Relaxed structures from a DFT study of an O vacancy near the interface of Hf0.5Zr0.5O2/SiO2 on Si(001)

They can include metastable forms and reference structures, such as a clean host or a free molecule. Learned potentials proposed many of the starting structures, and made any amorphous part.

A periodic cell (H4Hf17O129Si122Zr16, charge +2), relaxed in HSE06:
288
Lattice="10.8885 0 0 0 10.8885 0 1.0861 -0.355 38.0228" pbc="T T T"
O 2.897 2.621 0.127
O 8.368 8.068 0.211
Si 4.062 3.75 0.331
Si 9.561 9.164 0.323
Si 1.648 1.615 0.437
Si 4.088 9.245 0.432
Si 1.999 6.906 0.49
Si 7.524 1.682 0.602
Si 9.197 3.466 0.622
Si 7.268 6.927 0.562
Si 0.271 8.033 1.642
Si 2.863 10.831 1.64
Si 5.705 2.682 1.689
Si 8.538 10.813 1.734
Si 0.14 2.666 1.848
Si 3.075 5.343 1.792
Si 8.351 5.293 1.818
Si 5.654 8.111 1.768
Si 4.299 1.28 3.003
Si 1.57 9.446 3.047
Si 1.58 4.051 3.104
Si 9.803 6.688 3.06
Si 7.066 9.491 3.062
Si 9.823 1.216 3.209
Si 6.958 4.022 3.178
Si 4.386 6.716 3.169
Si 2.955 2.643 4.402
Si 2.955 8.107 4.42
Si 8.421 8.083 4.398
Si 5.669 10.836 4.405
Si 8.387 2.63 4.453
Si 0.25 5.394 4.48
Si 0.286 10.76 4.521
Si 5.686 5.383 4.566
Si 1.634 1.293 5.818
Si 7.014 1.293 5.796
Si 4.276 4.002 5.817
Si 9.761 4.01 5.804
Si 1.6 6.768 5.806
Si 7.086 6.761 5.837
Si 9.758 9.423 5.812
Si 4.323 9.469 5.788
Si 5.668 2.661 7.15
Si 8.392 10.819 7.128
Si 2.986 -0.054 7.179
Si 0.245 2.656 7.156
Si 2.943 5.4 7.152
Si 8.427 5.38 7.186
Si 0.234 8.09 7.176
Si 5.693 8.122 7.163
Si 4.343 1.32 8.538
Si 9.742 1.296 8.492
Si 7.023 4.02 8.51
Si 1.589 4.053 8.508
Si 4.319 6.746 8.508
Si 1.596 9.464 8.51
Si 7.056 9.488 8.52
Si 9.773 6.747 8.553
Si 11.087 -0.08 9.838
Si 2.985 2.729 9.849
Si 5.724 -0.027 9.879
Si 8.374 2.651 9.86
Si 5.677 5.389 9.87
Si 11.13 5.389 9.897
Si 2.978 8.124 9.866
Si 8.399 8.125 9.889
Si 1.586 1.327 11.08
Si 9.707 4.037 11.199
Si 1.611 6.774 11.228
Si 7.011 6.77 11.224
Si 4.375 9.491 11.201
Si 7.053 1.312 11.296
Si 4.343 4.057 11.281
Si 9.735 9.489 11.276
Si 2.995 0.043 12.411
Si 11.084 2.61 12.431
Si 8.366 5.425 12.572
Si 2.996 5.477 12.608
Si 5.703 8.143 12.626
Si 11.14 8.133 12.586
Si 8.359 -0.08 12.7
Si 5.706 2.688 12.663
Si 1.55 4.006 13.698
Si 1.69 9.573 13.758
Si 4.306 1.278 13.934
Si 9.804 1.294 13.934
Si 9.751 6.783 13.93
Si 7.035 4.096 14.024
Si 4.274 6.897 14.047
Si 7.021 9.446 14.143
Si 2.646 2.491 15.054
Si 10.96 5.15 15.056
Si 0.585 0.167 15.162
Si 8.751 2.954 15.18
Si 3.307 8.754 15.229
Si 5.124 10.368 15.235
Si 5.88 5.755 15.298
Si 8.257 7.826 15.449
O 1.595 1.369 15.61
O 9.871 4.057 15.684
O 7.091 6.737 15.781
H 0.861 5.773 16.141
O 3.06 3.322 16.397
O 8.187 2.207 16.527
H 5.409 -0.099 16.638
O 11.231 10.249 16.577
O 5.118 5.414 16.706
O 2.535 8.665 16.717
O 8.925 8.12 16.941
Si 1.317 9.37 17.538
Si 2.592 3.4 17.932
O 6.488 3.594 17.92
Si 7.868 2.761 18
O 10.042 5.949 17.978
O 1.075 4.005 18.082
Si 5.304 4.671 18.106
Si 9.809 7.54 18.169
O 11.25 8.262 18.236
O 9.222 3.519 18.521
O 2.656 1.927 18.575
O 3.825 4.222 18.626
Si 10.508 4.531 18.605
O 1.966 10.274 18.728
O 7.467 1.569 18.992
O 5.904 5.609 19.298
Si 2.038 0.793 19.511
O 9.042 7.779 19.625
O 11.418 1.3 19.885
O 6.627 10.167 19.994
O 10.714 4.795 20.195
Si 7.5 0.63 20.274
O 9.081 0.317 20.524
Si 6.31 5.262 20.812
O 2.882 0.669 20.891
Si 10.367 1.099 21.059
O 7.771 4.68 21.171
Si 9.192 8.056 21.207
Hf 5.959 8.861 21.268
O 5.23 4.225 21.474
O 6.257 6.734 21.519
O 10.315 9.058 21.628
O 7.018 1.305 21.66
O 3.218 5.853 21.72
Zr 9.705 4.556 21.776
O 10.006 2.487 21.905
O 4.11 8.338 21.969
O 7.812 8.59 21.991
O 9.344 6.673 22.108
O 2.782 3.254 22.21
Si 3.844 4.452 22.227
O 1.514 7.79 22.184
O 11.051 0.389 22.36
Si 2.975 7.279 22.412
O 5.469 10.286 22.615
Hf 3.049 1.156 22.777
Zr 11.547 9.335 23.131
O 11.235 4.894 23.178
Zr 7.532 6.688 23.287
O 2.566 10.068 23.32
Hf 6.537 0.94 23.532
O 4.836 1.994 23.577
O 1.532 1.949 23.789
Hf 10.389 1.661 23.94
O 3.801 4.667 23.896
O 6.406 5.089 23.866
O 8.355 2.081 24.028
O 8.801 4.967 23.975
O 3.285 7.283 24.093
O 5.833 7.675 24.094
Zr 4.412 9.262 24.119
Hf 1.793 3.945 24.212
Zr 10.371 6.141 24.718
O 11.415 7.939 24.696
O 10.573 -0.135 24.776
O 8.657 7.552 24.765
Zr 7.47 3.718 25.031
Hf 4.981 6.016 25.022
O 6.123 10.265 24.977
O 3.601 0.495 25.123
O 10.933 3.189 25.306
O 1.303 5.594 25.503
O 6.518 1.788 25.562
Zr 4.479 2.304 25.725
O 2.648 3.142 25.969
O 5.553 4.136 25.999
Hf 2.087 7.437 26.033
O 3.643 8.89 26.062
O 6.65 6.397 26.362
O 8.548 9.911 26.524
O 9.692 6.125 26.628
O 3.69 6.152 26.564
Hf 8.237 7.734 26.739
Zr 6.742 -0.113 26.804
Hf 10.469 10.555 26.809
O 1.365 0.917 26.904
O 1.197 9.235 26.896
Zr 2.934 10.604 26.895
O 7.956 3.873 26.958
O 9.88 1.593 27.114
Hf 0.869 2.845 27.166
O 4.657 1.008 27.396
O 6.573 8.889 27.656
Zr 6.449 5.048 27.896
O 9.895 8.071 28.042
O 1.802 6.994 28.105
O 7.2 1.282 28.238
O 10.316 4.047 28.328
Hf 8.811 2.636 28.394
O 2.167 3.879 28.418
O 4.859 3.799 28.493
Zr 3.256 5.599 28.544
O 7.913 6.39 28.645
Hf 9.852 6.018 28.715
O 5.148 6.466 28.839
O 2.512 10.023 28.905
O 10.536 10.436 28.934
Zr 11.616 8.616 29.035
Zr 5.569 2.106 29.227
Hf 5.756 8.321 29.393
O 0.857 1.951 29.549
O 7.263 3.594 29.48
O 5.385 10.407 29.69
O 3.743 1.648 29.957
O 10.883 7.007 30.18
O 9.146 1.92 30.337
Hf 2.308 3.08 30.292
O 3.963 8.377 30.393
Hf 3.56 10.52 30.433
O 2.903 5.212 30.472
Zr 10.893 0.485 30.684
O 11.613 9.364 30.992
O 9.31 4.718 31.094
O 6.472 7.914 31.177
O 5.855 2.752 31.357
Zr 7.999 3.094 31.434
O 2.019 0.791 31.687
O 0.985 3.834 31.698
O 3.451 3.459 32.167
Si 10.494 4.538 32.169
Hf 10.884 7.901 32.24
Hf 4.232 7.959 32.296
O 7.385 10.034 32.304
O 9.816 0.133 32.351
O 2.414 7.279 32.417
O 8.86 7.849 32.411
Si 7.377 8.437 32.435
Si 4.812 2.731 32.629
Zr 2.429 5.268 32.571
O 3.498 9.845 32.574
O 7.76 1.704 32.761
O 11.143 5.884 32.791
O 4.33 1.206 32.925
O 4.917 6.106 32.919
Si 8.355 0.236 33.03
Si 2.901 0.433 33.034
O 9.831 3.483 33.228
O 6.218 8.098 33.627
O 5.436 3.391 33.975
O 11.14 8.743 33.978
Si 5.763 6.592 34.268
O 2.085 0.619 34.379
O 2.67 5.162 34.499
O 8.191 -0.055 34.621
O 7.231 5.996 34.674
Si 10.05 3.263 34.883
O 11.596 2.729 35.146
O 4.5 6.857 35.286
O 8.897 2.281 35.355
O 3.535 2.452 35.402
O 9.591 4.715 35.408
O 9.706 7.198 35.414
Si 2.045 1.795 35.535
Si 5.146 2.762 35.486
O 1.695 7.351 35.519
Si 11.11 8.083 35.456
O 6.238 1.546 35.566
Si 8.629 6.005 35.645
Si 2.927 6.295 35.62
Si 7.814 1.116 35.687
O 5.46 3.752 36.734
O 11.042 9.065 36.749
O 1.953 1.106 36.983
O 2.83 5.706 37.109
O 7.945 5.994 37.093
O 8.118 0.661 37.182
H 5.788 9.427 37.208
H 10.746 3.512 37.296
O 4.069 7.756 37.998

A periodic cell (H4Hf17O129Si122Zr16, charge +1, net moment 1 μB), relaxed in HSE06:
288
Lattice="10.8885 0 0 0 10.8885 0 1.0861 -0.355 38.0228" pbc="T T T"
O 2.899 2.692 0.165
O 8.356 8.071 0.17
Si 4.072 3.816 0.326
Si 9.488 9.235 0.286
Si 2.045 7.028 0.38
Si 4.142 9.364 0.441
Si 1.666 1.668 0.466
Si 7.225 6.937 0.45
Si 7.522 1.735 0.621
Si 9.198 3.503 0.649
Si 0.272 8.11 1.55
Si 2.879 0.01 1.665
Si 5.7 2.742 1.694
Si 3.051 5.431 1.729
Si 5.67 8.148 1.735
Si 8.324 5.349 1.776
Si 8.511 10.854 1.75
Si 0.142 2.707 1.867
Si 4.304 1.346 3.017
Si 9.802 6.755 2.99
Si 1.555 9.491 3.017
Si 1.584 4.123 3.078
Si 4.374 6.769 3.131
Si 7.056 9.521 3.062
Si 9.817 1.251 3.212
Si 6.958 4.081 3.169
Si 5.661 -0.014 4.401
Si 2.951 2.711 4.393
Si 8.38 2.677 4.442
Si 0.232 5.456 4.439
Si 8.431 8.124 4.377
Si 2.943 8.153 4.393
Si 5.67 5.436 4.543
Si 0.285 10.797 4.512
Si 1.629 1.342 5.8
Si 7.011 1.333 5.786
Si 4.274 4.054 5.811
Si 9.758 4.061 5.781
Si 1.59 6.812 5.781
Si 7.082 6.804 5.814
Si 4.308 9.51 5.774
Si 9.757 9.461 5.804
Si 8.388 -0.032 7.117
Si 0.236 2.7 7.138
Si 5.661 2.7 7.139
Si 2.93 5.445 7.138
Si 5.686 8.162 7.144
Si 2.975 -0.01 7.166
Si 8.416 5.418 7.168
Si 0.23 8.127 7.166
Si 9.737 1.335 8.479
Si 4.336 1.355 8.527
Si 1.582 4.09 8.495
Si 7.019 4.055 8.499
Si 4.312 6.784 8.494
Si 9.766 6.781 8.54
Si 1.59 9.502 8.5
Si 7.048 9.523 8.506
Si 11.077 -0.046 9.828
Si 2.975 2.762 9.838
Si 5.715 0.003 9.869
Si 8.366 2.683 9.852
Si 5.667 5.421 9.858
Si 11.119 5.419 9.886
Si 2.971 8.159 9.857
Si 8.389 8.155 9.877
Si 1.578 1.358 11.071
Si 9.7 4.065 11.193
Si 1.603 6.802 11.217
Si 7.004 6.796 11.216
Si 4.371 9.517 11.196
Si 7.045 1.339 11.288
Si 4.335 4.085 11.271
Si 9.725 9.517 11.266
Si 2.986 0.069 12.4
Si 11.074 2.635 12.427
Si 8.355 5.447 12.568
Si 2.984 5.5 12.601
Si 5.697 8.163 12.624
Si 11.127 8.155 12.576
Si 8.347 -0.058 12.693
Si 5.694 2.712 12.655
Si 1.541 4.027 13.697
Si 1.684 9.592 13.742
Si 4.295 1.299 13.928
Si 9.795 1.312 13.927
Si 9.742 6.803 13.928
Si 7.027 4.112 14.021
Si 4.269 6.909 14.044
Si 7.015 9.464 14.144
Si 2.634 2.507 15.053
Si 10.946 5.165 15.056
Si 0.575 0.177 15.151
Si 8.737 2.961 15.184
Si 3.297 8.766 15.214
Si 5.112 10.385 15.227
Si 5.869 5.761 15.304
Si 8.25 7.839 15.457
O 1.582 1.381 15.597
O 9.856 4.071 15.672
O 7.077 6.754 15.771
H 0.843 5.787 16.144
O 3.045 3.33 16.397
O 8.176 2.205 16.525
H 5.392 -0.08 16.63
O 11.219 10.249 16.558
O 5.126 5.403 16.714
O 2.517 8.662 16.692
O 8.914 8.113 16.95
Si 1.304 9.368 17.524
Si 2.579 3.399 17.937
O 6.472 3.56 17.925
Si 7.861 2.74 18.012
O 10.034 5.943 17.988
O 1.064 4.007 18.079
Si 5.304 4.655 18.118
Si 9.8 7.533 18.183
O 11.242 8.259 18.22
O 9.215 3.509 18.509
O 2.637 1.922 18.566
O 3.817 4.216 18.624
Si 10.497 4.524 18.624
O 1.964 10.271 18.7
O 7.477 1.539 19
O 5.912 5.586 19.303
Si 2.037 0.779 19.508
O 9.044 7.774 19.636
O 11.418 1.269 19.896
O 6.628 10.136 20.008
O 10.707 4.771 20.208
Si 7.505 0.598 20.29
O 9.089 0.281 20.524
Si 6.332 5.232 20.82
O 2.901 0.637 20.867
Si 10.371 1.06 21.078
O 7.787 4.622 21.14
Si 9.203 8.03 21.227
Hf 5.971 8.832 21.301
O 5.245 4.198 21.472
O 6.299 6.704 21.52
O 10.344 9.011 21.639
O 7.029 1.27 21.675
O 3.232 5.816 21.723
Zr 9.704 4.509 21.804
O 10.017 2.448 21.915
O 4.121 8.296 21.952
O 7.833 8.576 22.016
O 9.345 6.635 22.108
O 2.808 3.208 22.197
Si 3.857 4.416 22.23
O 1.529 7.743 22.21
O 11.054 0.343 22.37
Si 2.996 7.241 22.425
O 5.465 10.259 22.634
Hf 3.079 1.112 22.76
O 11.251 4.831 23.179
Zr 0.683 9.297 23.155
Zr 7.55 6.668 23.322
O 2.588 10.036 23.314
Hf 6.557 0.891 23.561
O 4.839 1.935 23.589
O 1.565 1.888 23.779
O 3.815 4.626 23.895
O 6.424 5.058 23.859
Hf 10.414 1.607 23.973
O 8.384 2.027 24.035
O 8.82 4.93 23.966
O 3.315 7.248 24.1
O 5.851 7.645 24.095
Hf 1.813 3.887 24.226
Zr 4.422 9.239 24.162
Zr 10.404 6.109 24.707
O 11.447 7.912 24.724
O 10.617 -0.193 24.794
O 8.682 7.514 24.786
Zr 7.477 3.671 25.031
Hf 5 5.972 25.027
O 6.173 10.211 24.987
O 3.659 0.387 25.17
O 10.972 3.111 25.322
O 6.531 1.751 25.55
O 1.341 5.547 25.479
Zr 4.499 2.24 25.742
O 2.671 3.075 25.967
O 5.566 4.085 25.986
Hf 2.118 7.37 26.068
O 3.681 8.815 26.089
O 6.667 6.347 26.36
O 8.575 9.839 26.544
O 3.722 6.09 26.574
O 9.761 6.071 26.601
Zr 6.766 -0.214 26.847
Hf 8.261 7.671 26.777
Hf 10.503 10.463 26.834
O 1.428 0.823 26.945
O 7.975 3.817 26.941
O 1.265 9.172 26.947
Zr 2.996 10.517 26.972
O 9.917 1.506 27.121
Hf 0.91 2.75 27.208
O 4.685 0.969 27.417
O 6.577 8.828 27.695
Zr 6.472 5.006 27.907
O 9.957 8.027 28.011
O 1.817 6.889 28.115
O 7.233 1.223 28.217
O 10.347 3.991 28.314
Hf 8.83 2.582 28.371
O 2.211 3.784 28.416
O 4.882 3.742 28.487
Zr 3.313 5.498 28.556
O 8.014 6.255 28.575
Hf 9.954 5.977 28.679
O 5.177 6.432 28.901
O 10.593 10.374 28.935
O 2.706 9.791 28.986
Zr 11.681 8.57 29.065
Zr 5.569 2.004 29.224
O 0.852 1.908 29.472
O 7.269 3.525 29.459
Hf 5.79 8.304 29.521
O 5.431 10.463 29.686
O 3.752 1.58 29.985
O 10.941 6.991 30.177
O 9.156 1.882 30.318
Hf 2.304 2.992 30.312
O 2.898 5.115 30.452
Hf 3.659 10.42 30.567
Zr 10.905 0.477 30.679
O 7.174 7.974 30.772
O 4.356 8.492 30.931
O 11.697 9.391 30.994
O 9.296 4.663 31.145
O 5.848 2.717 31.356
Zr 7.99 3.071 31.396
O 1.952 0.938 31.675
O 0.965 3.793 31.684
O 3.441 3.432 32.2
Si 10.493 4.508 32.207
O 2.318 7.248 32.301
Hf 11.066 7.895 32.261
Si 7.613 8.444 32.251
O 7.486 10.047 32.333
O 9.89 0.2 32.385
O 9.098 7.919 32.447
Zr 2.416 5.232 32.534
Si 4.813 2.708 32.627
O 3.231 9.926 32.702
O 7.79 1.726 32.773
O 11.154 5.856 32.782
O 4.291 1.19 32.923
Si 8.424 0.273 33.05
Si 2.78 0.557 33.047
O 4.858 6.096 33.016
Hf 3.964 8.033 32.993
O 9.893 3.5 33.331
O 6.441 7.932 33.331
O 5.449 3.379 33.963
O 11.241 8.756 34.029
Si 6.086 6.449 34.08
O 7.546 5.734 34.339
O 1.991 0.781 34.395
O 2.489 5.276 34.476
O 8.298 0.059 34.657
O 3.408 7.697 34.865
Si 10.107 3.373 34.972
O 11.629 2.838 35.286
O 9.37 7.447 35.325
O 3.564 2.498 35.444
O 8.894 2.456 35.468
Si 5.175 2.801 35.49
O 9.801 4.868 35.494
Si 2.499 6.507 35.533
Si 10.828 8.18 35.475
O 6.273 1.591 35.584
Si 2.057 1.886 35.594
Si 8.66 6.021 35.55
Si 7.865 1.218 35.708
O 11.894 7.029 35.84
O 5.494 3.788 36.741
O 10.843 9.246 36.716
O 1.986 1.141 37.019
O 2.953 5.912 36.965
O 7.889 6.013 36.975
O 8.143 0.722 37.201
H 10.767 3.544 37.338
H 5.862 9.59 37.25
O 4.133 7.891 37.984

A periodic cell (H4Hf17O129Si122Zr16), relaxed in HSE06:
288
Lattice="10.8885 0 0 0 10.8885 0 1.0861 -0.355 38.0228" pbc="T T T"
O 2.855 2.708 0.167
O 8.317 8.099 0.199
Si 4.029 3.834 0.305
Si 9.462 9.248 0.263
Si 1.598 1.707 0.427
Si 2.009 7.04 0.375
Si 7.194 6.955 0.448
Si 4.104 9.383 0.433
Si 7.508 1.78 0.59
Si 9.178 3.55 0.624
Si 0.24 8.129 1.543
Si 2.828 0.039 1.633
Si 8.485 -0.005 1.72
Si 5.671 2.764 1.669
Si 3.024 5.45 1.724
Si 5.638 8.171 1.73
Si 8.296 5.375 1.776
Si 0.103 2.741 1.86
Si 4.269 1.365 2.991
Si 9.775 6.777 2.988
Si 1.526 9.513 3.003
Si 7.031 9.55 3.043
Si 1.558 4.143 3.073
Si 4.346 6.789 3.126
Si 9.783 1.274 3.197
Si 6.928 4.096 3.157
Si 5.63 0.008 4.383
Si 2.926 2.729 4.382
Si 8.35 2.695 4.435
Si 0.206 5.476 4.435
Si 2.914 8.175 4.384
Si 8.403 8.15 4.367
Si 5.645 5.455 4.535
Si 0.256 10.82 4.499
Si 1.605 1.36 5.79
Si 6.98 1.351 5.777
Si 4.25 4.071 5.804
Si 9.731 4.078 5.774
Si 1.565 6.832 5.777
Si 7.058 6.825 5.806
Si 4.284 9.53 5.764
Si 9.732 9.483 5.796
Si 8.361 -0.013 7.111
Si 0.213 2.718 7.131
Si 5.637 2.718 7.136
Si 2.907 5.463 7.133
Si 5.662 8.181 7.137
Si 2.952 0.008 7.159
Si 8.393 5.438 7.162
Si 0.205 8.147 7.161
Si 4.313 1.37 8.524
Si 9.714 1.352 8.475
Si 1.56 4.106 8.491
Si 6.998 4.072 8.496
Si 4.292 6.801 8.49
Si 9.744 6.797 8.537
Si 1.569 9.519 8.497
Si 7.026 9.539 8.503
Si 11.056 -0.029 9.826
Si 2.954 2.778 9.836
Si 5.694 0.018 9.869
Si 8.347 2.7 9.851
Si 5.646 5.438 9.857
Si 11.099 5.435 9.886
Si 2.951 8.174 9.856
Si 8.367 8.17 9.876
Si 1.559 1.373 11.072
Si 9.683 4.078 11.197
Si 1.586 6.816 11.217
Si 6.986 6.809 11.219
Si 4.353 9.53 11.2
Si 7.026 1.353 11.288
Si 4.316 4.101 11.271
Si 9.706 9.532 11.264
Si 2.966 0.083 12.401
Si 11.059 2.649 12.434
Si 2.968 5.514 12.605
Si 8.337 5.458 12.573
Si 5.681 8.175 12.631
Si 11.11 8.17 12.576
Si 8.331 -0.044 12.695
Si 5.677 2.727 12.656
Si 1.53 4.039 13.706
Si 1.668 9.604 13.746
Si 4.278 1.311 13.929
Si 9.781 1.321 13.932
Si 9.729 6.814 13.928
Si 7.011 4.121 14.029
Si 4.256 6.918 14.053
Si 7.005 9.474 14.15
Si 2.624 2.52 15.067
Si 10.932 5.178 15.061
Si 0.561 0.186 15.162
Si 8.722 2.967 15.193
Si 3.283 8.778 15.219
Si 5.098 10.398 15.227
Si 5.856 5.768 15.32
Si 8.245 7.847 15.466
O 1.566 1.395 15.595
O 9.838 4.084 15.664
O 7.066 6.767 15.765
H 0.826 5.802 16.15
O 3.043 3.329 16.412
O 8.174 2.207 16.532
H 5.376 -0.063 16.628
O 11.215 10.262 16.57
O 5.126 5.415 16.733
O 2.506 8.675 16.693
O 8.916 8.107 16.953
Si 1.3 9.383 17.541
O 6.48 3.57 17.919
Si 7.865 2.742 18.027
Si 2.584 3.399 17.96
O 10.043 5.945 18.005
O 1.07 4.011 18.088
Si 5.315 4.664 18.14
Si 9.798 7.535 18.201
O 11.237 8.269 18.224
O 9.226 3.509 18.503
O 2.649 1.923 18.587
O 3.826 4.219 18.634
Si 10.504 4.525 18.651
O 1.975 10.281 18.707
O 7.47 1.54 19.005
O 5.93 5.588 19.319
Si 2.059 0.779 19.543
O 9.033 7.783 19.64
O 11.441 1.266 19.923
O 6.642 10.127 20.014
O 10.719 4.763 20.227
Si 7.521 0.588 20.295
O 9.11 0.278 20.492
Si 6.372 5.236 20.838
O 2.927 0.627 20.892
Si 10.379 1.049 21.094
O 7.82 4.596 21.122
Si 9.211 8.03 21.238
Hf 5.996 8.842 21.341
O 5.28 4.204 21.483
O 6.358 6.711 21.529
O 10.385 8.982 21.619
O 7.065 1.255 21.684
O 3.259 5.805 21.724
Zr 9.724 4.503 21.844
O 10.03 2.441 21.921
O 4.149 8.281 21.942
O 7.865 8.607 22.047
O 9.335 6.627 22.097
O 2.856 3.192 22.214
Si 3.892 4.411 22.247
O 1.56 7.731 22.211
O 11.026 0.312 22.387
Si 3.027 7.23 22.432
O 5.43 10.297 22.634
Hf 3.135 1.086 22.802
O 11.282 4.821 23.195
Zr 0.696 9.266 23.17
O 2.591 10.014 23.324
Zr 7.589 6.676 23.367
Hf 6.582 0.898 23.58
O 4.882 1.961 23.621
O 1.588 1.862 23.766
O 3.843 4.636 23.902
O 6.47 5.058 23.87
Hf 10.436 1.59 23.988
O 8.409 2.026 24.05
O 8.856 4.918 23.983
O 3.351 7.246 24.102
O 5.883 7.652 24.1
Hf 1.849 3.866 24.23
Zr 4.443 9.244 24.185
O 11.475 7.87 24.729
O 10.631 -0.204 24.812
Zr 10.43 6.064 24.787
O 8.729 7.489 24.833
Hf 5.041 5.964 25.038
O 6.242 10.204 24.955
O 3.712 0.36 25.145
Zr 7.512 3.662 25.081
O 11.001 3.1 25.321
O 1.387 5.517 25.505
O 6.574 1.729 25.58
Zr 4.537 2.231 25.784
O 2.705 3.045 25.954
O 5.59 4.062 25.98
Hf 2.155 7.351 26.077
O 3.704 8.804 26.093
O 6.713 6.301 26.369
O 3.764 6.071 26.57
O 8.628 9.799 26.598
O 9.788 6.03 26.663
Zr 6.829 -0.209 26.827
Hf 8.305 7.623 26.836
O 1.468 0.814 26.942
O 1.272 9.156 26.947
Hf 10.538 10.481 26.861
O 7.99 3.777 26.987
Zr 3.026 10.5 26.989
O 9.946 1.509 27.158
Hf 0.924 2.747 27.223
O 4.718 0.923 27.413
O 6.531 8.829 27.61
Zr 6.499 4.962 27.944
O 1.91 6.905 28.117
O 9.968 7.95 28.102
O 7.278 1.188 28.253
O 10.389 3.964 28.304
O 2.249 3.773 28.398
Hf 8.874 2.552 28.485
O 4.922 3.677 28.492
Zr 3.355 5.489 28.563
O 8.014 6.22 28.601
Hf 9.946 5.909 28.821
O 5.213 6.414 28.908
O 2.764 9.739 28.968
O 10.614 10.356 28.951
Zr 11.714 8.537 29.063
Zr 5.603 1.926 29.272
O 0.898 1.88 29.463
O 7.296 3.518 29.516
Hf 5.811 8.344 29.454
O 5.43 10.478 29.697
O 3.754 1.523 29.985
O 11.076 6.943 30.191
Hf 2.348 2.972 30.296
O 9.232 1.948 30.393
O 2.928 5.078 30.444
O 7.423 8.249 30.44
Hf 3.649 10.362 30.602
Zr 10.908 0.483 30.688
O 9.464 4.722 30.907
O 4.442 8.47 30.937
O 0.886 9.371 30.976
O 5.844 2.615 31.35
Zr 7.924 3.242 31.506
O 1.986 0.828 31.696
O 1.024 3.722 31.699
Si 7.723 8.394 32.023
Si 10.565 4.53 32.07
O 3.459 3.35 32.176
Hf 11.187 7.869 32.243
O 2.433 7.223 32.336
O 9.195 7.862 32.277
O 9.861 0.127 32.365
O 7.462 9.937 32.427
Si 4.814 2.62 32.618
Zr 2.542 5.205 32.552
O 7.788 1.702 32.703
O 11.237 5.831 32.729
O 6.516 7.544 32.787
O 3.29 9.82 32.758
O 4.757 5.902 32.926
Si 8.394 0.241 33.021
O 4.3 1.115 32.964
Si 6.493 5.772 32.982
Hf 4.175 7.892 33.007
Si 2.8 0.44 33.077
O 9.773 3.6 33.18
O 5.426 3.322 33.952
O 11.209 8.75 34.013
O 1.978 0.745 34.4
O 2.471 5.22 34.506
O 7.304 5.796 34.464
O 8.255 0.082 34.64
Si 10.015 3.427 34.837
O 3.523 7.6 34.873
O 11.532 2.842 35.159
O 9.324 7.442 35.313
O 3.499 2.52 35.433
O 8.811 2.504 35.35
O 9.694 4.896 35.407
Si 10.796 8.151 35.444
Si 1.979 1.916 35.532
Si 5.117 2.798 35.481
Si 8.524 6.046 35.508
Si 2.517 6.483 35.514
O 6.215 1.587 35.617
Si 7.822 1.253 35.663
O 1.023 7.041 35.798
O 5.437 3.797 36.728
O 10.816 9.221 36.695
O 1.887 1.233 36.997
O 2.912 5.906 36.983
O 7.866 6.017 37
O 8.161 0.791 37.16
H 5.831 9.605 37.245
H 10.745 3.591 37.309
O 4.096 7.906 37.989
